Relaxed structures: Fm-3m Al(100) on I4/m Nb5Se4(100)

13 cells of Al(100) on 3 of Nb5Se4(100), with [05-1] along [010]; the film is strained by +1.9% and −2.3% in the plane and +0.5% along its normal. The learned potential PET-MAD placed the film on the substrate, for up to three pairs of terminations. DFT then relaxed up to 6 Å on each side of the interface, with the rest of the substrate held and the rest of the film rigid, and the same atoms of each slab alone.

The interface (Al78Nb45Se36), relaxed in r2SCAN+rVV10:
159
Lattice="0 9.9042 0 -10.3329 0 0 0 0 40.32" pbc="T T F"
Se -10.327 0.699 6.555
Se -6.883 0.699 6.555
Se -3.438 0.699 6.555
Nb -8.609 9.032 7.944
Nb -5.165 9.032 7.944
Nb -1.72 9.032 7.944
Nb -8.606 1.605 8.433
Nb -5.161 1.605 8.433
Nb -1.717 1.605 8.433
Se -10.331 7.301 9.182
Se -6.887 7.301 9.182
Se -3.442 7.301 9.182
Nb -10.327 9.894 9.973
Nb -6.883 9.894 9.973
Nb -3.438 9.894 9.973
Se -10.331 2.723 10.232
Se -6.887 2.723 10.232
Se -3.443 2.723 10.232
Nb -8.607 7.973 11.141
Nb -5.163 7.973 11.141
Nb -1.719 7.973 11.141
Nb -8.607 1.338 11.74
Nb -5.163 1.338 11.74
Nb -1.719 1.338 11.74
Se -8.611 5.503 11.952
Se -5.167 5.503 11.952
Se -1.723 5.503 11.952
Se -10.331 9.384 12.678
Se -6.887 9.384 12.678
Se -3.443 9.384 12.678
Nb -10.332 3.683 12.781
Nb -6.887 3.683 12.781
Nb -3.443 3.683 12.781
Nb -6.889 6.886 13.491
Nb -3.444 6.886 13.491
Nb 0 6.886 13.491
Se -8.611 2.161 14.168
Se -5.166 2.161 14.168
Se -1.722 2.161 14.168
Nb -8.611 4.952 14.744
Nb -5.166 4.952 14.744
Nb -1.722 4.952 14.744
Se -8.611 7.744 15.32
Se -5.166 7.744 15.32
Se -1.722 7.744 15.32
Nb -6.889 3.018 15.997
Nb -3.444 3.018 15.997
Nb 0 3.018 15.997
Nb -10.327 6.24 16.704
Nb -3.44 6.25 16.706
Nb -6.894 6.267 16.737
Se -10.325 0.542 16.882
Se -6.878 0.541 16.871
Se -3.435 0.538 16.86
Se -8.602 4.398 17.512
Se -5.17 4.401 17.504
Se -1.721 4.396 17.512
Nb -8.58 8.614 17.796
Nb -5.167 8.603 17.796
Nb -1.715 8.626 17.763
Nb -8.595 1.926 18.337
Nb -5.14 1.918 18.337
Nb -1.727 1.931 18.365
Se -3.413 7.102 19.18
Se 0 7.1 19.181
Se -6.877 7.087 19.264
Nb -3.427 0.024 19.648
Nb -0.001 0.047 19.663
Nb -6.872 0.089 19.663
Se -10.294 2.955 20.167
Se -6.872 2.954 20.157
Se -3.467 3.029 20.151
Nb -1.709 7.885 21.039
Nb -8.638 8.131 20.974
Nb -5.113 8.103 21
Nb -1.741 1.503 21.428
Nb -8.584 1.451 21.5
Nb -5.119 1.458 21.474
Al -3.806 5.845 21.879
Al -1.576 4.34 22.015
Al -10.074 6.18 22.294
Se -6.864 9.478 22.409
Se -0.046 9.51 22.382
Se -3.362 9.584 22.38
Al -9.367 3.752 23.224
Al -6.867 2.88 23.29
Al -3.832 3.505 23.322
Al -5.91 5.427 23.618
Al -8.086 7.096 23.705
Al -1.944 6.539 23.764
Al -4.441 7.728 23.842
Al -1.244 2.334 23.956
Al -8.999 1.01 24.135
Al -4.989 1.291 24.146
Al -7.917 4.937 25.538
Al -10.214 6.599 25.537
Al -1.599 4.399 25.621
Al -5.496 3.525 25.747
Al -3.945 5.743 25.655
Al -6.309 7.261 25.771
Al -8.61 8.842 25.787
Al -0.724 0.467 25.86
Al -7.062 1.276 25.883
Al -3.09 2.004 25.858
Al -9.568 2.871 25.875
Al -2.298 8.117 25.86
Al -4.7 9.49 25.975
Al -9.894 4.736 27.738
Al -2.702 0.096 27.85
Al -9.08 0.86 27.846
Al -1.121 2.414 27.829
Al -7.485 3.177 27.808
Al -3.498 3.921 27.771
Al -5.896 5.411 27.797
Al -1.913 6.198 27.797
Al -8.239 6.911 27.781
Al -0.28 8.439 27.787
Al -6.694 9.218 27.823
Al -5.098 1.638 27.853
Al -4.279 7.645 27.856
Al -0.723 0.478 29.826
Al -7.081 1.24 29.826
Al -3.107 2.002 29.826
Al -9.466 2.764 29.826
Al -5.492 3.526 29.826
Al -1.517 4.288 29.826
Al -7.876 5.05 29.826
Al -3.902 5.811 29.826
Al -10.261 6.573 29.826
Al -6.286 7.335 29.826
Al -2.312 8.097 29.826
Al -8.671 8.859 29.826
Al -4.697 9.621 29.826
Al -2.71 0.097 31.843
Al -9.069 0.859 31.843
Al -5.095 1.621 31.843
Al -1.121 2.383 31.843
Al -7.479 3.145 31.843
Al -3.505 3.907 31.843
Al -9.864 4.668 31.843
Al -5.89 5.43 31.843
Al -1.915 6.192 31.843
Al -8.274 6.954 31.843
Al -4.3 7.716 31.843
Al -0.326 8.478 31.843
Al -6.684 9.24 31.843
Al -0.72 0.477 33.88
Al -7.079 1.239 33.88
Al -3.104 2.001 33.88
Al -9.463 2.763 33.88
Al -5.489 3.524 33.88
Al -1.515 4.286 33.88
Al -7.873 5.048 33.88
Al -3.899 5.81 33.88
Al -10.258 6.572 33.88
Al -6.284 7.334 33.88
Al -2.31 8.095 33.88
Al -8.668 8.857 33.88
Al -4.694 9.619 33.88

The strained slab of Fm-3m Al(100) alone (Al78), relaxed in r2SCAN+rVV10:
78
Lattice="0 9.9042 0 -10.3329 0 0 0 0 24" pbc="T T F"
Al -2.697 0.123 7.022
Al -9.056 0.884 7.022
Al -5.082 1.646 7.022
Al -1.108 2.408 7.022
Al -7.466 3.17 7.022
Al -3.492 3.932 7.022
Al -9.851 4.694 7.022
Al -5.877 5.456 7.022
Al -1.902 6.218 7.022
Al -8.261 6.979 7.022
Al -4.287 7.741 7.022
Al -0.313 8.503 7.022
Al -6.671 9.265 7.022
Al -0.71 0.504 9.027
Al -7.069 1.266 9.027
Al -3.095 2.027 9.027
Al -9.453 2.789 9.027
Al -5.479 3.551 9.027
Al -1.505 4.313 9.027
Al -7.864 5.075 9.027
Al -3.89 5.837 9.027
Al -10.248 6.598 9.027
Al -6.274 7.36 9.027
Al -2.3 8.122 9.027
Al -8.659 8.884 9.027
Al -4.684 9.646 9.027
Al -2.697 0.123 11.031
Al -9.056 0.885 11.031
Al -5.082 1.647 11.031
Al -1.108 2.408 11.031
Al -7.466 3.17 11.031
Al -3.492 3.932 11.031
Al -9.851 4.694 11.031
Al -5.877 5.456 11.031
Al -1.903 6.218 11.031
Al -8.261 6.98 11.031
Al -4.287 7.742 11.031
Al -0.313 8.503 11.031
Al -6.672 9.265 11.031
Al -0.711 0.504 13.011
Al -7.069 1.266 13.011
Al -3.095 2.028 13.011
Al -9.454 2.79 13.011
Al -5.48 3.551 13.011
Al -1.505 4.313 13.011
Al -7.864 5.075 13.011
Al -3.89 5.837 13.011
Al -10.248 6.599 13.011
Al -6.274 7.361 13.011
Al -2.3 8.123 13.011
Al -8.659 8.884 13.011
Al -4.685 9.646 13.011
Al -2.698 0.123 15.028
Al -9.057 0.885 15.028
Al -5.083 1.647 15.028
Al -1.109 2.409 15.028
Al -7.467 3.17 15.028
Al -3.493 3.932 15.028
Al -9.852 4.694 15.028
Al -5.878 5.456 15.028
Al -1.903 6.218 15.028
Al -8.262 6.98 15.028
Al -4.288 7.742 15.028
Al -0.314 8.504 15.028
Al -6.672 9.265 15.028
Al -0.708 0.502 17.065
Al -7.067 1.264 17.065
Al -3.092 2.026 17.065
Al -9.451 2.788 17.065
Al -5.477 3.55 17.065
Al -1.503 4.312 17.065
Al -7.862 5.074 17.065
Al -3.887 5.836 17.065
Al -10.246 6.597 17.065
Al -6.272 7.359 17.065
Al -2.298 8.121 17.065
Al -8.656 8.883 17.065
Al -4.682 9.645 17.065
